Relaxed point defects in Te6Mo3Hg (R3m)

Each is one defect in a periodic cell, named by the atoms that it adds and removes. Nearby atoms may have rearranged, and its site needn't be the most stable one. Unless it was free, the lattice is the bulk crystal's, which may come from another functional.

Mo in place of one Te atom (Hg9Mo28Te53, charge -1, atomic moments summing to 0.8 μB), relaxed in r2SCAN+rVV10:
90
Lattice="-5.3049 -9.1884 0 5.3049 -9.1884 0 1.7683 1.0209 24.1414" pbc="T T T"
Te -0.012 -18.325 0.058
Te 1.758 -15.251 0.07
Te -3.537 -12.215 0.089
Te -0.018 -12.207 0.093
Te 3.54 -12.199 0.072
Te -1.782 -9.151 0.064
Te 1.767 -9.158 0.057
Te -0.008 -6.082 0.077
Te 3.522 -6.09 0.084
Mo -0.016 -14.247 1.879
Mo -1.783 -11.173 1.885
Mo 1.765 -11.183 1.872
Mo -3.546 -8.109 1.858
Mo -0.008 -8.128 1.859
Mo 3.523 -8.123 1.873
Mo 1.759 -5.064 1.882
Mo -1.776 -5.048 1.871
Mo -0.005 -1.984 1.871
Te 1.762 -15.267 3.666
Te -0.007 -12.205 3.672
Te 3.535 -12.201 3.669
Te -1.779 -9.13 3.662
Te 1.756 -9.146 3.666
Te 5.303 -9.134 3.662
Te -0.013 -6.092 3.665
Te 3.526 -6.089 3.676
Te 1.757 -3.017 3.673
Te -0.003 -14.279 7.156
Te -1.774 -11.209 7.155
Te 1.768 -11.21 7.155
Te -0.002 -8.15 7.161
Te -3.538 -8.148 7.159
Te 3.533 -8.147 7.159
Te -1.772 -5.082 7.155
Te 1.765 -5.081 7.155
Te -0.003 -2.017 7.157
Mo -0.003 -12.24 8.941
Mo 3.536 -12.236 8.95
Mo -0.004 -6.105 8.945
Mo 1.762 -3.047 8.95
Mo 1.769 -15.299 8.951
Mo -1.773 -9.176 8.953
Mo 1.768 -9.177 8.952
Mo 5.302 -9.17 8.952
Mo 3.529 -6.11 8.951
Te -0.007 -14.272 10.745
Te -1.772 -11.221 10.744
Te 1.76 -11.221 10.744
Te -0.005 -8.14 10.74
Te -3.544 -8.147 10.753
Te 3.532 -8.146 10.753
Te -1.771 -5.083 10.752
Te 1.756 -5.082 10.752
Te -0.007 -2.016 10.756
Te -1.699 -9.233 14.069
Te 1.661 -9.242 14.069
Te 1.76 -15.247 14.209
Te 3.513 -6.034 14.204
Te -0.017 -12.244 14.292
Te 3.562 -12.202 14.266
Te 5.284 -9.029 14.349
Te -0.012 -6.108 14.309
Te 1.702 -2.992 14.264
Mo -3.255 -8.148 15.93
Mo 3.211 -8.122 15.914
Mo -1.81 -11.127 16.027
Mo 1.778 -11.142 16.026
Mo -0.019 -8.281 15.993
Mo -1.839 -5.06 16.049
Mo 1.803 -5.035 16.046
Mo -0.015 -14.29 16.087
Mo -0.028 -1.903 16.07
Mo 5.27 -8.37 17.181
Te -0.009 -6.146 17.745
Te -0.017 -12.2 17.79
Te 3.548 -12.156 17.837
Te 1.718 -2.936 17.838
Te 1.735 -15.357 17.894
Te -1.77 -9.183 17.889
Te 1.747 -9.191 17.872
Te 3.529 -6.14 17.884
Hg 5.012 -9.134 19.874
Hg 1.432 -13.574 20.976
Hg 0.161 -10.324 21.014
Hg 1.874 -7.281 20.989
Hg -1.518 -6.792 20.994
Hg 3.653 -4.252 20.978
Hg 0.503 -4.02 20.982
Hg 2.243 -1.056 21.103
Hg 3.387 -11.233 21.184

Te in place of one Hg atom (Hg8Mo27Te55, charge +2), relaxed in r2SCAN+rVV10:
90
Lattice="-5.3049 -9.1884 0 5.3049 -9.1884 0 1.7683 1.0209 24.1414" pbc="T T T"
Te 3.387 -12.347 0.047
Te -1.93 -9.279 0.045
Te 5.185 -9.27 0.017
Te 3.398 -6.2 0.011
Te -0.161 -12.356 0.067
Te -0.167 -6.197 0.066
Te 1.627 -15.399 0.189
Te 1.616 -3.141 0.169
Te 1.622 -9.284 0.336
Mo -0.242 -14.338 1.878
Mo 1.618 -11.464 1.885
Mo -1.834 -11.26 1.887
Mo -3.682 -8.348 1.879
Mo -0.288 -8.178 1.881
Mo 3.537 -8.17 1.858
Mo 1.629 -5.282 1.868
Mo -1.835 -5.128 1.894
Mo -0.245 -2.062 1.872
Te 1.618 -15.403 3.615
Te 1.63 -9.266 3.557
Te 1.615 -3.147 3.6
Te -0.154 -12.352 3.726
Te 3.394 -12.333 3.731
Te -1.93 -9.274 3.732
Te 5.17 -9.267 3.719
Te -0.14 -6.198 3.724
Te 3.386 -6.211 3.717
Te -0.078 -14.377 7.127
Te -1.85 -11.314 7.128
Te 1.686 -11.306 7.127
Te -0.077 -8.252 7.125
Te 3.453 -8.252 7.127
Te -3.618 -8.245 7.128
Te -1.851 -5.188 7.127
Te 1.689 -5.184 7.128
Te -0.078 -2.125 7.126
Mo 1.692 -15.4 8.92
Mo -0.076 -12.339 8.916
Mo 3.46 -12.337 8.915
Mo -1.843 -9.275 8.915
Mo 1.691 -9.274 8.92
Mo 5.228 -9.276 8.916
Mo -0.076 -6.214 8.915
Mo 3.461 -6.214 8.916
Mo 1.692 -3.149 8.919
Te -0.075 -14.375 10.712
Te -1.842 -11.312 10.711
Te 1.694 -11.313 10.71
Te -3.612 -8.251 10.71
Te -0.076 -8.249 10.712
Te 3.463 -8.25 10.712
Te -1.842 -5.186 10.71
Te 1.693 -5.188 10.71
Te -0.076 -2.124 10.712
Te 0.001 -12.349 14.147
Te 1.762 -15.42 14.158
Te 3.53 -12.351 14.17
Te -1.773 -9.282 14.167
Te 1.76 -9.275 14.161
Te 5.292 -9.285 14.152
Te -0.011 -6.223 14.161
Te 3.523 -6.224 14.167
Te 1.762 -3.163 14.157
Mo -1.762 -11.335 15.947
Mo -0.001 -14.385 15.95
Mo 1.752 -11.311 15.955
Mo -3.563 -8.267 15.96
Mo 3.532 -8.267 15.962
Mo -0.002 -8.247 15.967
Mo -1.779 -5.216 15.964
Mo 1.746 -5.198 15.965
Mo 0.001 -2.121 15.955
Te 1.747 -15.426 17.75
Te 0.007 -12.361 17.74
Te 3.533 -12.344 17.715
Te -1.778 -9.298 17.723
Te 3.533 -6.22 17.735
Te 1.77 -3.153 17.735
Te 1.764 -9.278 17.758
Te 5.292 -9.29 17.772
Te -0.009 -6.22 17.774
Hg 0.357 -10.337 20.848
Hg 2.891 -14.531 20.932
Hg -1.329 -7.986 20.9
Hg 0.406 -3.802 20.922
Hg 3.695 -3.175 20.931
Hg 1.661 -0.841 20.938
Hg 3.002 -11.606 20.995
Hg 2.874 -5.804 21.073
Te 3.302 -8.547 21.646

Te in place of one Hg atom (Hg8Mo27Te55, charge +1, atomic moments summing to 0.7 μB), loosely relaxed in r2SCAN+rVV10:
90
Lattice="-5.3049 -9.1884 0 5.3049 -9.1884 0 1.7683 1.0209 24.1414" pbc="T T T"
Te 1.69 -15.377 0.141
Te -0.104 -12.319 0.105
Te 3.435 -12.313 0.089
Te -1.852 -9.243 0.093
Te 5.22 -9.238 0.08
Te -0.097 -6.183 0.109
Te 3.457 -6.184 0.052
Te 1.67 -3.114 0.119
Te 1.682 -9.248 0.182
Mo -0.114 -14.349 1.89
Mo -1.853 -11.273 1.896
Mo 1.673 -11.313 1.898
Mo -3.623 -8.247 1.895
Mo -0.118 -8.212 1.907
Mo 3.479 -8.198 1.892
Mo 1.689 -5.178 1.88
Mo -1.845 -5.142 1.905
Mo -0.118 -2.085 1.888
Te 1.679 -15.376 3.68
Te -0.098 -12.316 3.698
Te 3.445 -12.306 3.707
Te -1.862 -9.25 3.71
Te 1.688 -9.244 3.675
Te 5.22 -9.246 3.698
Te -0.082 -6.176 3.7
Te 3.445 -6.18 3.699
Te 1.673 -3.124 3.67
Te -0.072 -14.376 7.129
Te -1.842 -11.315 7.129
Te 1.695 -11.314 7.129
Te -3.61 -8.251 7.129
Te -0.073 -8.251 7.128
Te 3.463 -8.252 7.129
Te -1.842 -5.189 7.129
Te 1.695 -5.188 7.129
Te -0.072 -2.125 7.129
Mo 1.699 -15.401 8.922
Mo -0.07 -12.339 8.921
Mo 3.467 -12.338 8.921
Mo -1.838 -9.276 8.921
Mo 1.698 -9.276 8.921
Mo 5.235 -9.276 8.921
Mo -0.07 -6.213 8.921
Mo 3.467 -6.213 8.921
Mo 1.699 -3.15 8.922
Te -0.069 -14.377 10.713
Te -1.838 -11.313 10.713
Te 1.699 -11.314 10.713
Te -3.607 -8.251 10.713
Te -0.071 -8.251 10.713
Te 3.466 -8.251 10.712
Te -1.838 -5.188 10.713
Te 1.698 -5.189 10.713
Te -0.07 -2.125 10.714
Te 1.725 -15.409 14.15
Te -0.037 -12.342 14.14
Te 1.718 -9.277 14.15
Te 5.256 -9.279 14.139
Te 3.498 -12.35 14.161
Te -1.814 -9.283 14.157
Te -0.049 -6.217 14.151
Te 3.484 -6.217 14.158
Te 1.732 -3.159 14.151
Mo -0.037 -14.372 15.939
Mo -1.797 -11.331 15.946
Mo 1.718 -11.315 15.944
Mo -3.597 -8.258 15.943
Mo 3.493 -8.265 15.946
Mo -0.045 -8.243 15.949
Mo -0.028 -2.118 15.942
Mo -1.81 -5.213 15.957
Mo 1.709 -5.193 15.955
Te 1.705 -15.414 17.741
Te -0.026 -12.35 17.747
Te 3.507 -12.338 17.708
Te -1.819 -9.284 17.721
Te 1.719 -9.276 17.732
Te 5.259 -9.277 17.747
Te 3.499 -6.215 17.717
Te 1.735 -3.149 17.735
Te -0.043 -6.221 17.774
Hg 2.721 -14.516 20.976
Hg 2.938 -11.762 21.013
Hg 0.139 -10.149 20.965
Hg -1.666 -7.957 20.991
Hg 0.469 -3.974 20.993
Hg 3.726 -3.283 20.974
Hg 1.476 -0.9 20.986
Te 3.251 -8.904 21.109
Hg 3.05 -6.01 21.08

Te in place of one Hg atom (Hg8Mo27Te55, charge -1, atomic moments summing to 0.6 μB), relaxed in r2SCAN+rVV10:
90
Lattice="-5.3049 -9.1884 0 5.3049 -9.1884 0 1.7683 1.0209 24.1414" pbc="T T T"
Te 0.007 -18.348 0.045
Te -1.756 -15.294 0.04
Te 3.541 -12.223 0.043
Te -1.774 -9.156 0.049
Te 1.765 -9.156 0.043
Te -0.005 -6.102 0.046
Te 1.77 -15.275 0.058
Te -3.534 -12.229 0.05
Te -0.006 -12.218 0.052
Mo 1.769 -11.199 1.84
Mo 3.541 -8.135 1.847
Mo 1.772 -5.082 1.84
Mo 0.001 -2.011 1.848
Mo -0.005 -14.256 1.853
Mo -1.773 -11.195 1.853
Mo -3.538 -8.133 1.85
Mo -0.006 -8.133 1.851
Mo -1.762 -5.067 1.854
Te 1.769 -15.283 3.64
Te 0.002 -12.217 3.641
Te 3.537 -12.219 3.642
Te -1.77 -9.159 3.643
Te 1.769 -9.164 3.635
Te 5.307 -9.163 3.641
Te 0.006 -6.1 3.641
Te 3.537 -6.103 3.64
Te 1.768 -3.043 3.637
Te 0 -14.298 7.133
Te -1.769 -11.236 7.133
Te 1.768 -11.236 7.134
Te -3.537 -8.173 7.134
Te 0 -8.173 7.134
Te 3.536 -8.173 7.133
Te -1.768 -5.11 7.134
Te 1.768 -5.11 7.134
Te -0.001 -2.047 7.133
Mo 1.769 -15.325 8.929
Mo 0.001 -12.262 8.928
Mo 3.537 -12.262 8.929
Mo -1.768 -9.2 8.929
Mo 1.769 -9.2 8.929
Mo 5.305 -9.2 8.929
Mo 0.001 -6.137 8.93
Mo 3.537 -6.137 8.929
Mo 1.769 -3.074 8.929
Te -0.002 -14.299 10.725
Te -1.77 -11.238 10.725
Te 1.766 -11.237 10.725
Te -3.539 -8.175 10.725
Te -0.001 -8.175 10.725
Te 3.535 -8.174 10.725
Te -1.77 -5.111 10.726
Te 1.768 -5.111 10.725
Te -0.002 -2.048 10.725
Te 1.753 -15.357 14.192
Te 0.001 -12.284 14.217
Te 3.534 -12.296 14.207
Te -1.773 -9.231 14.194
Te 1.771 -9.242 14.203
Te 5.296 -9.241 14.207
Te 0.007 -6.167 14.192
Te 3.535 -6.17 14.212
Te 1.768 -3.099 14.214
Mo -0.004 -14.326 16.003
Mo -1.772 -11.256 16.005
Mo 1.774 -11.269 16.015
Mo -3.542 -8.203 15.984
Mo -0.005 -8.205 15.98
Mo 3.53 -8.213 16.006
Mo -1.775 -5.159 15.979
Mo 1.765 -5.14 16.002
Mo -0.008 -2.086 16.012
Te 1.763 -15.359 17.795
Te -0.003 -12.29 17.805
Te 3.539 -12.329 17.801
Te -1.771 -9.209 17.788
Te 1.757 -9.226 17.806
Te 5.31 -9.233 17.797
Te -0.004 -6.174 17.789
Te 3.536 -6.174 17.797
Te 1.772 -3.107 17.803
Te 3.509 -10.34 20.917
Hg 1.681 -12.797 20.977
Hg -0.155 -10.004 20.976
Hg 5.182 -7.569 20.994
Hg 1.741 -7.278 20.981
Hg -1.781 -6.561 20.977
Hg 3.652 -4.476 20.984
Hg 0.224 -3.916 21.002
Hg 1.893 -1.067 20.988

Te in place of one Mo atom (Hg9Mo26Te55, charge +2), loosely relaxed in r2SCAN+rVV10:
90
Lattice="-5.3049 -9.1884 0 5.3049 -9.1884 0 1.7683 1.0209 24.1414" pbc="T T T"
Te -0.014 -18.314 0.072
Te -1.782 -15.259 0.067
Te 1.77 -15.255 0.072
Te -0.014 -12.209 0.088
Te 3.527 -12.187 0.101
Te -1.768 -9.149 0.077
Te 1.748 -9.143 0.061
Te -0.022 -6.091 0.089
Te 1.745 -3.01 0.092
Mo -0.009 -14.245 1.867
Mo -1.785 -11.18 1.87
Mo 1.749 -11.166 1.874
Mo -3.543 -8.107 1.86
Mo -0.008 -8.123 1.871
Mo 3.512 -8.107 1.857
Mo 1.75 -5.054 1.865
Mo -1.781 -5.045 1.876
Mo -0.014 -1.968 1.877
Te 1.759 -15.266 3.666
Te -0.013 -12.208 3.664
Te 3.524 -12.193 3.669
Te -1.78 -9.142 3.662
Te 1.76 -9.137 3.667
Te 5.292 -9.119 3.66
Te -0.011 -6.082 3.665
Te 3.524 -6.078 3.659
Te 1.754 -3.016 3.666
Te 0.016 -14.271 7.127
Te -1.748 -11.204 7.128
Te 1.786 -11.21 7.126
Te -3.521 -8.144 7.125
Te 0.016 -8.143 7.126
Te 3.551 -8.143 7.125
Te -1.75 -5.081 7.127
Te 1.785 -5.082 7.128
Te 0.018 -2.014 7.128
Mo 1.788 -15.299 8.918
Mo 0.022 -12.234 8.924
Mo 3.556 -12.234 8.923
Mo -1.748 -9.166 8.923
Mo 1.787 -9.173 8.918
Mo 5.32 -9.163 8.922
Mo 0.021 -6.112 8.923
Mo 3.553 -6.113 8.923
Mo 1.79 -3.045 8.921
Te 0.021 -14.277 10.706
Te -1.75 -11.201 10.704
Te 1.788 -11.205 10.714
Te -3.521 -8.142 10.714
Te 0.025 -8.149 10.717
Te 3.544 -8.148 10.719
Te -1.751 -5.089 10.706
Te 1.788 -5.083 10.707
Te 0.023 -2.01 10.701
Te -0.273 -12.28 13.996
Te 3.876 -12.289 13.981
Te 0.046 -6.102 14.134
Te 3.541 -6.105 14.121
Te 1.801 -3.087 14.094
Te 1.781 -15.27 14.162
Te -1.76 -9.127 14.192
Te 5.299 -9.146 14.216
Te 1.781 -9.165 14.456
Te 1.815 -12.014 15.851
Mo -1.884 -11.197 15.947
Mo -0.056 -14.286 15.956
Mo -3.536 -8.109 15.979
Mo -0.051 -8.024 16.004
Mo 3.592 -8.003 16.029
Mo -1.686 -5.085 15.953
Mo 1.813 -5.074 15.975
Mo 0.16 -2.044 15.962
Te 1.788 -15.253 17.753
Te -0.211 -12.213 17.84
Te -1.777 -9.151 17.755
Te 5.323 -9.172 17.766
Te 1.758 -9.023 17.811
Te 0.033 -6.049 17.827
Te 1.813 -3.066 17.812
Te 3.814 -12.255 17.872
Te 3.556 -6.042 17.86
Hg 1.034 -8.804 20.7
Hg 1.871 -13.64 20.99
Hg 5.175 -7.11 21.018
Hg -1.4 -7.011 20.999
Hg 0.425 -3.243 21.033
Hg 2.04 -0.485 20.974
Hg 3.372 -10.603 21.092
Hg 3.134 -4.497 21.065
Hg -0.302 -11.344 21.194

Te in place of one Mo atom (Hg9Mo26Te55, charge -2), relaxed in r2SCAN+rVV10:
90
Lattice="-5.3049 -9.1884 0 5.3049 -9.1884 0 1.7683 1.0209 24.1414" pbc="T T T"
Te 0.009 -6.128 0.005
Te 1.761 -15.264 0.052
Te -1.781 -9.174 0.069
Te 5.286 -9.183 0.072
Mo -0.088 -14.298 1.835
Te 1.777 -11.846 1.835
Mo -1.898 -11.254 1.83
Mo -3.554 -8.126 1.83
Mo -0.046 -8.073 1.832
Mo 3.557 -8.062 1.834
Mo -1.7 -5.094 1.833
Mo 1.77 -5.117 1.837
Mo 0.116 -2.082 1.83
Te 1.763 -15.269 3.615
Te -1.781 -9.176 3.592
Te 5.287 -9.185 3.59
Te 1.757 -9.058 3.686
Te 0.008 -6.132 3.665
Te 3.517 -6.131 3.681
Te 1.769 -3.104 3.682
Te -0.238 -12.289 3.765
Te -1.528 -3.106 3.771
Te 0.002 -14.296 7.122
Te -1.774 -11.222 7.127
Te 1.768 -11.23 7.114
Te -3.537 -8.166 7.113
Te 0.001 -8.169 7.107
Te 3.535 -8.17 7.107
Te -1.771 -5.109 7.124
Te 1.768 -5.105 7.121
Te 0.004 -2.033 7.128
Mo 1.768 -15.321 8.924
Mo -0.001 -12.256 8.919
Mo 3.539 -12.255 8.919
Mo -1.765 -9.184 8.925
Mo 1.768 -9.19 8.914
Mo 5.305 -9.186 8.926
Mo 0.002 -6.134 8.919
Mo 3.538 -6.133 8.918
Mo 1.769 -3.068 8.925
Te -0.002 -14.292 10.714
Te -1.768 -11.227 10.715
Te 1.768 -11.229 10.711
Te -3.537 -8.166 10.719
Te 0.005 -8.166 10.716
Te 3.531 -8.166 10.715
Te -1.767 -5.104 10.714
Te 1.769 -5.108 10.715
Te -0.002 -2.039 10.715
Te 1.773 -15.318 14.224
Te 0.006 -12.257 14.222
Te 3.543 -12.259 14.218
Te -1.762 -9.191 14.222
Te 1.775 -9.195 14.222
Te 5.311 -9.194 14.222
Te 0.008 -6.13 14.222
Te 3.543 -6.132 14.221
Te 1.775 -3.068 14.222
Mo 0.002 -14.295 16.021
Mo -1.762 -11.229 16.018
Mo 1.779 -11.236 16.018
Mo -3.533 -8.167 16.019
Mo 0.005 -8.166 16.019
Mo 3.542 -8.169 16.02
Mo -1.762 -5.106 16.02
Mo 1.776 -5.107 16.02
Mo 0 -2.045 16.017
Te 1.774 -15.321 17.821
Te 0.009 -12.256 17.814
Te 3.544 -12.258 17.821
Te -1.762 -9.191 17.815
Te 1.777 -9.198 17.82
Te 5.311 -9.197 17.82
Te 0.009 -6.134 17.821
Te 3.543 -6.136 17.82
Te 1.774 -3.067 17.813
Hg 1.765 -13.304 20.986
Hg -0.005 -10.2 20.973
Hg 3.536 -10.221 21.033
Hg -1.768 -7.143 21.031
Hg 0.002 -4.11 20.99
Hg 3.537 -4.103 20.98
Hg 1.777 -1.012 20.972
Hg 1.81 -7.173 21.055
Hg 5.264 -7.182 21.05
Te 1.534 -11.268 24.021
Te 0.234 -2.084 24.012
Te 3.525 -8.046 24.123
Te 5.286 -5.106 24.134
Te 3.537 -2.089 24.126

Te in place of one Mo atom (Hg9Mo26Te55, charge +1, atomic moments summing to 2.4 μB), relaxed in r2SCAN+rVV10:
90
Lattice="-5.3049 -9.1884 0 5.3049 -9.1884 0 1.7683 1.0209 24.1414" pbc="T T T"
Te 1.728 -15.259 0.049
Te -0.039 -12.192 0.038
Te -1.812 -9.139 0.046
Te 1.727 -9.13 0.042
Te 5.265 -9.136 0.043
Te 3.503 -6.068 0.042
Te 1.72 -3.015 0.047
Te 3.496 -12.201 0.052
Te -0.046 -6.08 0.054
Mo -0.038 -14.226 1.837
Mo -1.812 -11.175 1.834
Mo 1.724 -11.164 1.836
Mo -3.582 -8.106 1.838
Mo -0.042 -8.112 1.84
Mo 3.496 -8.105 1.834
Mo -1.812 -5.047 1.844
Mo 1.725 -5.047 1.837
Mo -0.041 -1.98 1.841
Te 1.725 -15.26 3.636
Te -0.04 -12.193 3.632
Te 3.495 -12.195 3.633
Te -1.811 -9.139 3.631
Te 1.732 -9.132 3.633
Te 5.263 -9.132 3.633
Te -0.039 -6.075 3.636
Te 3.499 -6.069 3.631
Te 1.727 -3.011 3.633
Te 0.018 -14.256 7.115
Te -1.749 -11.191 7.114
Te 1.787 -11.193 7.112
Te -3.517 -8.131 7.11
Te 0.02 -8.13 7.113
Te 3.555 -8.129 7.115
Te -1.749 -5.067 7.113
Te 1.788 -5.068 7.113
Te 0.018 -2.002 7.114
Mo 1.79 -15.287 8.909
Mo 0.024 -12.219 8.912
Mo 3.556 -12.219 8.911
Mo -1.747 -9.154 8.911
Mo 1.79 -9.159 8.91
Mo 5.327 -9.153 8.911
Mo 0.023 -6.096 8.911
Mo 3.557 -6.096 8.913
Mo 1.79 -3.033 8.909
Te 0.023 -14.258 10.701
Te -1.748 -11.189 10.698
Te 1.79 -11.191 10.708
Te -3.515 -8.129 10.708
Te 0.025 -8.132 10.708
Te 3.554 -8.133 10.708
Te -1.749 -5.07 10.7
Te 1.789 -5.067 10.701
Te 0.022 -2.001 10.697
Te -0.241 -12.311 14.069
Te 3.855 -12.313 14.071
Te 3.56 -6.117 14.148
Te 1.812 -3.118 14.142
Te 1.81 -15.307 14.207
Te -1.727 -9.187 14.245
Te 5.339 -9.189 14.242
Te 0.052 -6.116 14.163
Te 1.799 -9.098 14.288
Mo -0.015 -14.337 16.013
Te 1.812 -12.012 16.001
Mo -1.878 -11.262 16.025
Mo -3.501 -8.142 16.021
Mo -0.009 -8.048 16.023
Mo 3.613 -8.049 16.014
Mo -1.683 -5.134 16.022
Mo 1.814 -5.117 16.016
Mo 0.185 -2.08 16.02
Te 1.798 -9.119 17.747
Te 1.806 -15.303 17.829
Te -1.73 -9.186 17.801
Te 5.338 -9.189 17.785
Te 0.054 -6.113 17.868
Te 3.563 -6.123 17.873
Te 1.812 -3.124 17.897
Te -0.226 -12.317 17.97
Te 3.842 -12.301 17.972
Hg 1.42 -8.011 20.86
Hg 1.877 -13.239 21.001
Hg 3.706 -10.164 21.014
Hg 5.355 -7.207 20.977
Hg -1.705 -7.054 20.966
Hg 1.758 -1.006 20.984
Hg -0.285 -10.769 21.057
Hg 3.358 -4.581 21.09
Hg 0.068 -4.098 21.084

Te in place of one Mo atom (Hg9Mo26Te55, charge -1, atomic moments summing to 0.8 μB), relaxed in r2SCAN+rVV10:
90
Lattice="-5.3049 -9.1884 0 5.3049 -9.1884 0 1.7683 1.0209 24.1414" pbc="T T T"
Te 1.754 -9.071 0.022
Te 0.001 -6.113 0.011
Te 1.759 -15.272 0.055
Te -1.777 -9.171 0.068
Te 5.28 -9.181 0.073
Mo -0.077 -14.286 1.837
Te 1.775 -11.892 1.83
Mo -1.913 -11.255 1.832
Mo -3.553 -8.134 1.834
Mo -0.038 -8.065 1.836
Mo 3.545 -8.053 1.837
Mo -1.716 -5.081 1.836
Mo 1.773 -5.11 1.839
Mo 0.126 -2.083 1.832
Te 1.761 -15.275 3.617
Te -1.777 -9.173 3.6
Te 5.281 -9.182 3.595
Te 1.755 -9.077 3.628
Te -0.001 -6.113 3.664
Te 3.525 -6.114 3.681
Te 1.767 -3.105 3.703
Te -0.246 -12.285 3.781
Te -1.526 -3.103 3.79
Te 0.002 -14.295 7.129
Te -1.773 -11.223 7.132
Te 1.768 -11.229 7.12
Te -3.537 -8.164 7.123
Te 0 -8.167 7.116
Te 3.537 -8.167 7.117
Te -1.771 -5.109 7.129
Te 1.768 -5.105 7.128
Te 0.004 -2.035 7.133
Mo 1.769 -15.318 8.927
Mo 0 -12.255 8.922
Mo 3.539 -12.255 8.922
Mo -1.766 -9.188 8.926
Mo 1.769 -9.19 8.917
Mo 5.306 -9.188 8.926
Mo 0.001 -6.133 8.924
Mo 3.539 -6.132 8.923
Mo 1.769 -3.067 8.927
Te -0.001 -14.291 10.718
Te -1.767 -11.228 10.718
Te 1.769 -11.227 10.714
Te -3.536 -8.166 10.721
Te 0.003 -8.167 10.717
Te 3.534 -8.166 10.717
Te -1.767 -5.103 10.718
Te 1.769 -5.106 10.718
Te -0.001 -2.04 10.718
Te 1.775 -15.319 14.222
Te 0.008 -12.258 14.222
Te 3.544 -12.259 14.222
Te -1.761 -9.194 14.221
Te 1.776 -9.195 14.221
Te 5.312 -9.195 14.22
Te 0.007 -6.131 14.222
Te 3.544 -6.132 14.221
Te 1.775 -3.07 14.222
Mo 0.005 -14.296 16.019
Mo -1.762 -11.231 16.018
Mo 1.776 -11.232 16.019
Mo -3.533 -8.169 16.017
Mo 0.007 -8.169 16.018
Mo 3.543 -8.17 16.018
Mo -1.762 -5.107 16.02
Mo 1.775 -5.108 16.019
Mo 0.005 -2.044 16.018
Te 1.776 -15.324 17.817
Te 0.009 -12.258 17.812
Te 3.545 -12.259 17.817
Te -1.76 -9.193 17.812
Te 1.778 -9.196 17.816
Te 5.312 -9.196 17.816
Te 0.009 -6.135 17.817
Te 3.545 -6.136 17.815
Te 1.776 -3.07 17.812
Hg 1.767 -13.309 20.976
Hg -0.01 -10.192 20.954
Hg 3.536 -10.216 21.014
Hg 1.815 -7.186 21.043
Hg 5.259 -7.2 21.037
Hg -1.768 -7.134 21.027
Hg 0.002 -4.115 20.977
Hg 3.537 -4.112 20.968
Hg 1.781 -1.003 20.954
Te 1.522 -11.267 24.012
Te 0.242 -2.084 24.001
Te 5.293 -5.093 24.137
Te 3.536 -2.092 24.111
